Relaxed surfaces of Nb5PGe2 (I4/mcm)

Miller indices refer to the conventional cell with roughly a = 10.0 Å, c = 5.1 Å. A slab's termination, or an adsorbate's site, needn't be the most stable one. Unless it was free, the lattice is the bulk crystal's, which may come from another functional.

A (001) slab (20 Ge, 50 Nb and 10 P atoms), relaxed in r2SCAN with the first 32 atoms held:
80
Lattice="10.092 0 0 0 10.092 0 0 0 26.2144" pbc="T T F"
Nb 7.928 0.749 11.201
Ge 3.37 1.676 11.201
Nb 0.749 2.164 11.201
Nb 5.795 2.882 11.201
Ge 8.416 3.37 11.201
Nb 2.882 4.297 11.201
Nb 7.21 5.795 11.201
Ge 1.676 6.722 11.201
Nb 4.297 7.21 11.201
Nb 9.343 7.928 11.201
Ge 6.722 8.416 11.201
Nb 2.164 9.343 11.201
P 0 0 12.472
Nb 5.046 0 12.472
Nb 0 5.046 12.472
P 5.046 5.046 12.472
Nb 2.164 0.749 13.742
Ge 6.722 1.676 13.742
Nb 9.343 2.164 13.742
Nb 4.297 2.882 13.742
Ge 1.676 3.37 13.742
Nb 7.21 4.297 13.742
Nb 2.882 5.795 13.742
Ge 8.416 6.722 13.742
Nb 5.795 7.21 13.742
Nb 0.749 7.928 13.742
Ge 3.37 8.416 13.742
Nb 7.928 9.343 13.742
P 0 0 15.013
Nb 5.046 0 15.013
Nb 0 5.046 15.013
P 5.046 5.046 15.013
Nb 5.046 0 7.406
Nb 0 5.046 7.406
P 0 0 7.542
P 5.046 5.046 7.542
Nb 2.206 0.67 8.734
Ge 6.778 1.732 8.667
Nb 9.422 2.206 8.734
Nb 4.376 2.84 8.734
Ge 1.732 3.314 8.667
Nb 7.252 4.376 8.734
Nb 2.84 5.716 8.734
Ge 8.36 6.778 8.667
Nb 5.716 7.252 8.734
Nb 0.67 7.886 8.734
Ge 3.314 8.36 8.667
Nb 7.886 9.422 8.734
P 0 0 9.948
Nb 5.046 0 9.858
Nb 0 5.046 9.858
P 5.046 5.046 9.948
Nb 7.963 0.761 16.261
Ge 3.415 1.631 16.26
Nb 0.761 2.129 16.261
Nb 5.807 2.917 16.261
Ge 8.461 3.415 16.26
Nb 2.917 4.285 16.261
Nb 7.175 5.807 16.261
Ge 1.631 6.677 16.26
Nb 4.285 7.175 16.261
Nb 9.331 7.963 16.261
Ge 6.677 8.461 16.26
Nb 2.129 9.331 16.261
P 0 0 17.779
Nb 5.046 0 17.813
Nb 0 5.046 17.813
P 5.046 5.046 17.779
Nb 2.238 0.72 18.584
Nb 9.372 2.238 18.584
Nb 4.326 2.808 18.584
Nb 7.284 4.326 18.584
Nb 2.808 5.766 18.584
Nb 5.766 7.284 18.584
Nb 0.72 7.854 18.584
Nb 7.854 9.372 18.584
Ge 6.748 1.702 18.92
Ge 1.702 3.344 18.92
Ge 8.39 6.748 18.92
Ge 3.344 8.39 18.92

A (411) slab (20 Ge, 50 Nb and 10 P atoms), relaxed in r2SCAN:
80
Lattice="10.4419 0 0 1.1669 11.2389 0 0 0 24.8511" pbc="T T F"
P 7.774 6.345 7.454
Nb 7.145 0.539 7.572
Ge 10.861 8.925 7.589
Nb 3.135 8.258 7.669
Ge 9.48 1.653 7.913
Ge 2.766 1.61 7.98
Nb 5.256 5.527 8.016
Nb 7.884 3.909 8.101
Nb 5.422 10.505 8.129
Nb 0.754 3.698 8.173
Ge 2.426 5.807 8.238
P 5.704 7.961 8.34
Nb 8.069 8.927 8.257
Nb 2.308 10.8 8.36
Nb 5.409 2.163 8.491
Nb 10.043 6.407 8.605
Nb 3.45 3.63 9.535
Nb 10.131 10.745 9.616
P 3.952 9.258 9.768
Ge 6.123 0.042 9.913
Nb 1.603 8.138 10.003
Nb 0.658 1.877 10.134
Nb 7.341 6.515 10.066
Ge 5.965 4.229 10.196
Ge 9.376 4.333 10.203
Nb 7.9 2.085 10.341
Nb 4.211 6.682 10.264
Nb 3.287 0.478 10.486
Ge 9.158 8.454 10.597
Nb 1.536 4.956 10.678
Nb 6.268 9.036 10.837
P 2.076 10.579 10.816
Nb 5.328 2.126 11.782
P 9.503 0.69 11.88
Nb 10.109 6.272 11.864
Ge 2.452 2.808 11.957
Nb 3.662 9.164 12.29
Nb 8.361 10.777 12.292
Nb 7.441 4.542 12.382
Ge 2.198 6.95 12.382
Ge 5.701 6.972 12.469
Nb 10.9 9.38 12.469
Nb 9.98 3.145 12.559
Nb 4.237 4.758 12.561
Ge 5.446 11.114 12.894
P 7.67 1.993 12.971
Nb 8.232 7.65 12.987
Nb 1.404 0.558 13.069
P 5.823 3.343 14.035
Nb 1.631 4.886 14.014
Nb 6.362 8.966 14.173
Ge 9.183 5.468 14.254
Nb 3.445 2.206 14.365
Nb 9.273 0.598 14.51
Nb 3.688 7.24 14.587
Ge 8.965 9.589 14.649
Nb 6.074 0.806 14.717
Ge 1.934 9.693 14.655
Nb 6.296 5.784 14.848
Nb 11 7.407 14.785
Ge 0.608 2.641 14.938
P 3.947 4.664 15.083
Nb 8.209 3.177 15.235
Nb 4.449 10.292 15.316
Nb 8.298 7.515 16.246
Nb 1.323 0.52 16.361
Nb 5.59 3.122 16.491
P 2.195 5.961 16.511
Nb 10.272 4.995 16.594
Ge 5.473 8.115 16.613
Nb 2.477 3.417 16.722
Nb 7.145 10.224 16.678
Nb 2.643 8.395 16.835
Nb 10.457 10.013 16.75
Ge 7.693 1.03 16.938
Ge 3.966 1.073 16.872
Nb 4.763 5.664 17.182
Nb 10.029 2.144 17.279
Ge 7.48 4.997 17.262
P 10.567 7.577 17.397

A (101) slab (12 Ge, 30 Nb and 6 P atoms), relaxed in r2SCAN:
48
Lattice="7.575 0 0 0.8524 7.5269 0 0 0 27.7235" pbc="T T F"
Nb 1.489 4.381 7.722
Ge 5.826 0.74 7.925
P 2.105 1.945 7.936
Nb 6.611 5.651 8.073
Nb 4.413 3.026 8.251
Ge 3.683 5.604 8.447
Nb 1.507 7.249 8.545
Nb 7.321 2.681 9.03
Nb 3.584 0.395 9.571
Nb 2.624 3.37 10.249
Ge 8.092 5.026 10.179
Nb 5.457 4.929 10.323
P 1.287 1.198 10.502
Nb 6.469 0.045 10.655
Ge 5.035 2.3 10.875
Nb 2.648 6.258 11.24
Nb 7.455 2.836 11.976
Ge 5.085 6.773 12.282
Nb 2.794 1.476 12.599
P 0.425 0.377 12.73
Nb 4.651 4.175 12.721
Nb 7.49 5.662 12.893
Ge 2.005 4.015 13.103
Nb 5.628 1.163 13.54
Nb 2.8 6.363 14.184
Ge 6.423 3.511 14.62
Nb 0.938 1.865 14.83
Nb 3.776 3.352 15.002
P 8.002 7.15 14.993
Nb 5.633 6.051 15.125
Ge 3.343 0.753 15.441
Nb 0.973 4.691 15.747
Nb 5.779 1.269 16.484
Ge 3.392 5.227 16.849
Nb 1.959 7.482 17.069
P 7.14 6.329 17.221
Nb 2.97 2.598 17.4
Ge 0.335 2.501 17.544
Nb 5.804 4.157 17.474
Nb 4.843 7.132 18.152
Nb 1.107 4.846 18.694
Nb 6.92 0.278 19.178
Ge 4.744 1.923 19.277
Nb 4.014 4.501 19.473
Nb 1.816 1.876 19.65
P 6.323 5.582 19.787
Ge 2.601 6.787 19.798
Nb 6.939 3.146 20.002

A (110) slab (8 Ge, 20 Nb and 4 P atoms), relaxed in r2SCAN:
32
Lattice="5.082 0 0 2.541 7.1361 0 0 0 29.0522" pbc="T T F"
P 1.27 0 7.653
Ge 5.082 3.568 8.409
Nb 2.535 2.036 8.48
Nb 2.547 5.101 8.48
Nb 4.985 1.023 9.504
Nb 5.179 6.113 9.504
Nb 3.816 3.55 10.926
Nb 6.348 3.586 10.926
Ge 2.507 1.203 10.965
Ge 2.575 5.933 10.965
Nb 5.087 0.997 12.471
Nb 5.077 6.139 12.471
Ge 5.082 3.568 13.313
Nb 2.541 2.063 13.521
Nb 2.541 5.073 13.521
P 1.27 0 14.529
P 3.811 0 14.523
Nb 5.082 2.063 15.531
Nb 5.082 5.073 15.531
Ge 2.541 3.568 15.739
Nb 2.546 0.997 16.581
Nb 2.536 6.139 16.581
Ge 5.048 1.203 18.087
Nb 1.275 3.55 18.126
Nb 3.807 3.586 18.126
Ge 5.116 5.933 18.087
Nb 2.444 1.023 19.549
Nb 2.638 6.113 19.549
Nb 5.076 2.036 20.572
Ge 2.541 3.568 20.643
Nb 5.088 5.101 20.572
P 3.811 0 21.399

A (211) slab (16 Ge, 40 Nb and 8 P atoms), relaxed in r2SCAN:
64
Lattice="7.575 0 0 -2.5571 10.124 0 0 0 28.2671" pbc="T T F"
Ge 4.168 8.602 7.449
Nb 1.934 7.161 7.732
Ge -0.351 5.766 8
P 2.313 0.672 8.134
Nb 4.624 5.617 8.225
Nb -0.995 8.394 8.64
Nb 2.003 9.763 8.69
Nb 3.558 2.878 8.967
Nb 7.36 0.43 9.314
Nb 1.769 5.045 9.53
Nb 6.474 3.712 9.611
P 1.203 2.496 9.716
Nb 3.804 7.458 9.867
Ge 1.11 7.853 10.256
Ge 5.119 1.618 10.66
Nb 2.614 0.487 10.792
Ge 4.187 5.009 10.766
Nb -0.974 6.266 10.78
Ge -1.977 8.941 11.288
P 0.442 4.17 11.615
Nb 2.96 9.239 11.585
Nb 2.773 3.088 11.928
Nb -0.084 1.637 12.004
Nb 1.95 6.225 12.236
Nb 5.656 3.834 12.662
Nb 4.761 6.941 12.948
Nb 0.08 8.432 12.926
Nb 4.634 0.838 13.239
P -0.427 5.881 13.301
Ge 1.991 1.12 13.592
Ge 3.364 5.004 14.145
Ge 2.506 8.452 14.122
Nb 4.938 9.641 14.089
Nb 0.932 3.815 14.178
Ge 6.437 2.212 14.675
Nb 3.794 2.494 15.028
P -1.278 7.575 14.966
Nb 5.79 5.024 15.341
Nb 1.109 6.515 15.319
Nb 0.214 9.622 15.605
Nb 3.92 7.231 16.031
Nb 5.654 0.244 16.339
Nb 0.936 1.695 16.263
Nb 2.911 4.217 16.683
P -2.147 9.286 16.652
Ge 0.273 4.515 16.979
Nb 5.813 2.845 17.475
Nb -0.731 7.19 17.488
Ge 1.683 8.447 17.501
Ge 3.308 1.715 17.607
Ge 4.76 5.603 18.011
Nb 2.066 5.998 18.4
P 7.224 0.836 18.551
Nb 4.101 8.411 18.737
Nb -0.604 9.744 18.656
Nb 1.068 2.902 18.953
Nb 4.87 0.454 19.3
Nb 3.867 3.693 19.577
Nb -0.71 5.062 19.627
Nb 1.246 7.839 20.042
P 6.115 2.66 20.133
Ge -1.354 7.69 20.267
Nb 3.936 6.295 20.535
Ge 1.702 4.854 20.819

A (321) slab (20 Ge, 50 Nb and 10 P atoms), relaxed in r2SCAN:
80
Lattice="7.575 0 0 3.3132 13.9347 0 0 0 26.2078" pbc="T T F"
Ge 3.291 4.36 7.415
P 6.448 6.558 7.551
Nb 7.965 13.571 7.595
Ge 2.013 0.07 7.708
Nb 7.637 8.864 7.911
Nb 1.144 2.83 7.968
Nb 5.776 11.282 8.008
Nb 8.728 5.74 8.327
Ge 6.383 1.55 8.48
Nb 3.017 9.872 8.48
Nb 5.767 4.331 8.608
P 5.312 8.814 8.631
Nb 3.794 1.807 8.732
Nb 3.938 6.667 8.728
Ge 8.379 11.419 8.806
Nb 3.224 12.762 8.817
Ge 9.26 8.078 9.795
Nb 2.939 3.841 10.039
P 4.613 10.855 10.134
Nb 0.918 1.37 10.219
Nb 6.759 7.058 10.164
Nb 6.136 12.982 10.163
Ge 7.842 4.231 10.269
Nb 6.972 9.882 10.601
Nb 8.942 13.881 10.666
Ge 4.734 5.574 11.042
Nb 5.776 2.828 11.138
Nb 4.072 8.481 11.066
Nb 9.795 10.82 11.14
Nb 2.086 5.912 11.275
P 3.739 12.923 11.27
Ge 3.359 1.615 11.423
Ge 7.538 12.273 12.279
P 7.147 1.045 12.483
Nb 8.794 7.987 12.47
Nb 1.079 3.169 12.612
Nb 5.098 11.126 12.61
Nb 6.81 5.459 12.743
Ge 6.165 8.354 12.715
Nb 1.927 0.087 13.09
Nb 3.943 4.026 13.118
Ge 3.018 9.692 13.493
Nb 9.948 12.588 13.465
Nb 4.791 0.943 13.595
Nb 4.085 6.921 13.598
P 6.298 3.067 13.725
Nb 7.964 10.06 13.738
Ge 1.645 5.774 13.929
Ge 2.511 2.497 14.784
P 5.444 5.124 14.938
Nb 7.097 12.134 14.933
Nb 7.67 1.284 15.07
Nb 6.964 7.227 15.068
Nb 5.112 9.565 15.142
Ge 4.449 12.473 15.166
Nb 7.817 4.166 15.542
Nb 2.212 8.165 15.607
Ge 8.916 13.816 15.939
Nb 4.952 2.742 15.988
Nb 3.048 5.065 16.045
Nb 10 10.988 16.044
P 4.571 7.191 16.074
Nb 2.931 0.271 16.169
Ge 7.498 9.969 16.413
Nb 5.959 5.284 17.391
Ge 8.379 6.628 17.402
Nb 2.076 2.305 17.476
Nb 5.245 11.38 17.479
P 3.872 9.233 17.577
Nb 3.417 13.716 17.599
Ge 7.062 2.562 17.728
Nb 6.167 8.175 17.728
Nb 8.031 12.307 17.881
Nb 4.727 1.282 18.24
Nb 3.407 6.765 18.199
Nb 9.121 9.183 18.297
Ge 3.857 4.043 18.5
Nb 1.219 4.476 18.612
P 2.736 11.489 18.657
Ge 5.893 13.686 18.792

A (211) slab (16 Ge, 40 Nb and 8 P atoms), relaxed in r2SCAN:
64
Lattice="7.575 0 0 -2.5571 10.124 0 0 0 27.8324" pbc="T T F"
Nb 5.526 4.035 7.739
P -0.306 5.798 7.865
Nb -0.127 8.508 7.904
Nb 4.541 0.672 8.01
Nb 4.937 7.039 7.974
Ge 1.945 1.109 8.229
Ge 2.529 8.426 8.742
Ge 3.3 5.093 8.778
Nb 0.935 3.819 9.001
Nb 4.972 9.625 9.008
Ge 6.464 2.134 9.259
Nb 3.816 2.47 9.596
P -1.221 7.55 9.882
Nb 1.124 6.506 10.002
Nb 5.795 5.02 10.09
Nb 0.25 9.636 10.362
Nb 3.906 7.233 10.748
Nb 5.638 0.224 11.048
Nb 0.931 1.711 10.985
Nb 2.938 4.196 11.335
P -2.141 9.273 11.446
Ge 0.297 4.475 11.648
Ge 3.365 1.707 12.192
Nb 5.788 2.884 12.223
Ge 1.673 8.422 12.231
Nb -0.764 7.241 12.314
Ge 4.729 5.613 12.771
P 7.161 0.855 13.076
Nb 2.077 5.901 13.061
Nb -0.612 9.936 13.446
Nb 4.056 8.457 13.487
Nb 1.092 2.896 13.691
Nb 4.778 0.5 14.141
Nb -0.743 5.063 14.345
Nb 3.925 3.584 14.387
P 6.284 2.541 14.757
Nb 1.236 7.619 14.772
Ge -1.416 7.907 15.062
Nb 4.077 6.279 15.519
Nb 0.082 0.512 15.609
Ge 2.505 1.689 15.641
Ge 1.64 5.098 15.601
Ge 3.016 9.045 16.185
P 5.455 4.247 16.387
Nb 0.375 9.324 16.497
Nb 4.939 1.685 16.847
Nb 0.232 3.172 16.785
Nb -0.593 6.286 17.084
Nb 3.063 3.883 17.47
Nb 5.093 8.5 17.743
Nb 2.189 7.013 17.831
P 4.534 5.97 17.95
Nb 2.055 0.926 18.236
Ge 6.982 1.262 18.573
Nb 5.916 3.895 18.824
Nb 2.378 9.701 18.832
Ge 0.784 5.094 19.09
Ge 0.014 8.427 19.055
Ge 3.926 2.287 19.603
Nb 1.329 2.724 19.823
Nb 3.44 5.012 19.929
Nb -1.624 6.481 19.859
P 3.619 7.722 19.967
Nb -2.213 9.484 20.093

A (111) slab (20 Ge, 50 Nb and 10 P atoms), relaxed in r2SCAN:
80
Lattice="11.2993 0 0 -2.2857 11.0657 0 0 0 25.1289" pbc="T T F"
Ge 8.205 0.987 7.604
Ge 4.14 1.152 8.042
P 5.181 4.995 8.169
P -1.67 10.592 8.191
Nb -0.593 5.026 8.32
Nb 7.563 5.854 8.25
Nb 9.308 8.062 8.294
Nb 4.113 10.359 8.35
Nb 10.562 1.827 8.496
Nb 2.624 5.848 8.548
Nb 6.254 2.631 8.611
Ge 1.432 3.451 8.697
Nb 0.71 9.94 8.765
Nb 5.149 7.544 9.013
Nb 7.127 10.076 8.972
Ge 0.398 7.346 9.22
Ge 8.652 3.721 9.425
Nb 3.842 3.418 9.937
Nb 1.927 1.11 9.965
Ge 7.476 7.73 10.282
Nb 2.705 8.242 10.285
Nb 5.149 0.394 10.38
Nb 8.21 1.215 10.389
Nb 9.614 6.029 10.447
P 10.762 0.471 10.566
Nb 6.469 5.216 10.631
P 3.983 5.934 10.571
Nb -1.621 9.268 10.663
Ge 4.869 9.815 10.825
Nb 1.401 5.395 10.935
Nb -0.501 3.048 10.99
Ge 5.998 2.734 11.466
Ge 0.748 10.18 11.512
Nb 5.316 7.55 12.133
Nb 7.179 9.895 12.142
Ge 1.894 3.064 12.174
Nb 8.349 3.697 12.385
Nb 0.279 7.663 12.376
Nb 3.935 1.407 12.497
P 2.79 6.943 12.52
P 9.588 1.383 12.609
Nb 8.443 6.918 12.632
Nb 4.029 4.629 12.744
Nb 0.799 0.662 12.753
Nb 7.061 0.775 12.995
Ge -0.816 5.262 12.955
Nb 2.913 9.496 12.987
Ge 9.344 9.211 13.616
Ge 6.379 5.592 13.663
Nb 1.58 5.278 14.139
Nb -0.322 2.93 14.194
Ge 5.223 9.576 14.304
Nb 5.909 3.109 14.498
Nb 0.414 10.123 14.466
P 8.394 2.392 14.558
P 1.616 7.854 14.562
Nb 2.764 2.297 14.682
Nb 4.168 7.11 14.739
Nb 7.229 7.931 14.749
Nb 9.673 0.084 14.843
Ge 4.902 0.596 14.847
Nb 8.536 4.907 15.192
Nb -0.849 7.216 15.164
Ge 3.725 4.604 15.704
Ge 0.68 0.979 15.909
Nb 7.228 0.781 16.116
Nb 2.965 9.315 16.157
Ge -0.354 4.874 16.432
Nb -1.918 9.451 16.364
Nb 6.123 5.695 16.518
Nb 9.754 2.478 16.58
Nb 1.816 6.498 16.633
Nb 3.07 0.264 16.835
Nb 1.671 3.299 16.809
Nb 5.979 9.032 16.779
Nb 4.814 2.471 16.879
P 0.463 8.799 16.938
P 7.196 3.33 16.96
Ge 8.237 7.174 17.087
Ge 4.172 7.339 17.525
